Relaxed structures: Fm-3m Ir(100) on Im-3m Mo(100)

5 cells of Ir(100) on 4 of Mo(100), with [031] along [001]; the film is strained by +3.9% and +3.9% in the plane and −2.7% along its normal. The learned potential PET-MAD placed the film on the substrate, for up to three pairs of terminations. DFT then relaxed up to 6 Å on each side of the interface, with the rest of the substrate held and the rest of the film rigid, and the same atoms of each slab alone.

The interface (Ir35Mo32), relaxed in r2SCAN+rVV10:
67
Lattice="6.2976 0 0 0 6.2976 0 0 0 38.4" pbc="T T F"
Mo 1.584 1.579 7.232
Mo 4.733 1.579 7.232
Mo 1.584 4.728 7.232
Mo 4.733 4.728 7.232
Mo 0.003 0 8.584
Mo 3.152 0 8.584
Mo 0.003 3.149 8.584
Mo 3.152 3.149 8.584
Mo 1.577 1.576 10.244
Mo 4.725 1.576 10.244
Mo 1.577 4.724 10.244
Mo 4.725 4.724 10.244
Mo 0 0 11.777
Mo 3.149 0 11.777
Mo 0 3.149 11.777
Mo 3.149 3.149 11.777
Mo 1.575 1.575 13.398
Mo 4.724 1.575 13.374
Mo 1.575 4.724 13.374
Mo 4.724 4.724 13.367
Mo 3.158 0.02 14.916
Mo 6.29 3.131 14.919
Mo 3.131 3.158 14.918
Mo 0.019 6.29 14.916
Mo 4.723 1.577 16.49
Mo 1.577 4.725 16.49
Mo 4.726 4.725 16.48
Mo 1.574 1.576 16.59
Mo 3.272 0.078 18.035
Mo 6.165 3.071 18.049
Mo 3.071 3.278 18.044
Mo 0.077 6.171 18.04
Ir 1.584 1.593 19.703
Ir 5.319 0.388 20.182
Ir 4.151 2.824 20.191
Ir 0.367 4.165 20.182
Ir 2.802 5.333 20.191
Ir 3.378 0.97 21.945
Ir 6.091 2.236 21.947
Ir 2.215 3.394 21.947
Ir 4.737 4.753 21.939
Ir 0.949 6.107 21.945
Ir 5.345 0.347 23.785
Ir 1.585 1.602 23.841
Ir 4.122 2.859 23.784
Ir 0.329 4.14 23.786
Ir 2.841 5.362 23.783
Ir 3.474 0.973 25.656
Ir 5.993 2.232 25.656
Ir 2.214 3.492 25.656
Ir 4.733 4.752 25.656
Ir 0.955 6.011 25.656
Ir 5.364 0.344 27.533
Ir 1.585 1.603 27.533
Ir 4.104 2.862 27.533
Ir 0.326 4.122 27.533
Ir 2.845 5.382 27.533
Ir 3.476 0.971 29.415
Ir 5.995 2.231 29.415
Ir 2.217 3.49 29.415
Ir 4.736 4.75 29.415
Ir 0.957 6.009 29.415
Ir 5.369 0.341 31.156
Ir 1.59 1.6 31.156
Ir 4.109 2.86 31.156
Ir 0.331 4.119 31.156
Ir 2.85 5.379 31.156

The strained slab of Fm-3m Ir(100) alone (Ir35), relaxed in r2SCAN+rVV10:
35
Lattice="6.2976 0 0 0 6.2976 0 0 0 24" pbc="T T F"
Ir 5.364 0.347 6.526
Ir 1.586 1.607 6.526
Ir 4.105 2.867 6.526
Ir 0.326 4.126 6.526
Ir 2.846 5.386 6.526
Ir 3.475 0.977 8.255
Ir 5.994 2.236 8.255
Ir 2.216 3.496 8.255
Ir 4.735 4.755 8.256
Ir 0.956 6.015 8.255
Ir 5.365 0.347 10.14
Ir 1.586 1.607 10.14
Ir 4.105 2.866 10.14
Ir 0.327 4.126 10.141
Ir 2.845 5.386 10.14
Ir 3.475 0.977 11.999
Ir 5.994 2.237 11.999
Ir 2.215 3.496 11.999
Ir 4.734 4.756 11.999
Ir 0.956 6.015 11.999
Ir 5.365 0.348 13.876
Ir 1.586 1.607 13.876
Ir 4.105 2.867 13.876
Ir 0.327 4.126 13.876
Ir 2.846 5.386 13.876
Ir 3.477 0.976 15.759
Ir 5.996 2.235 15.759
Ir 2.218 3.495 15.759
Ir 4.737 4.754 15.759
Ir 0.958 6.014 15.759
Ir 5.37 0.345 17.5
Ir 1.591 1.605 17.5
Ir 4.11 2.864 17.5
Ir 0.332 4.124 17.5
Ir 2.851 5.383 17.5
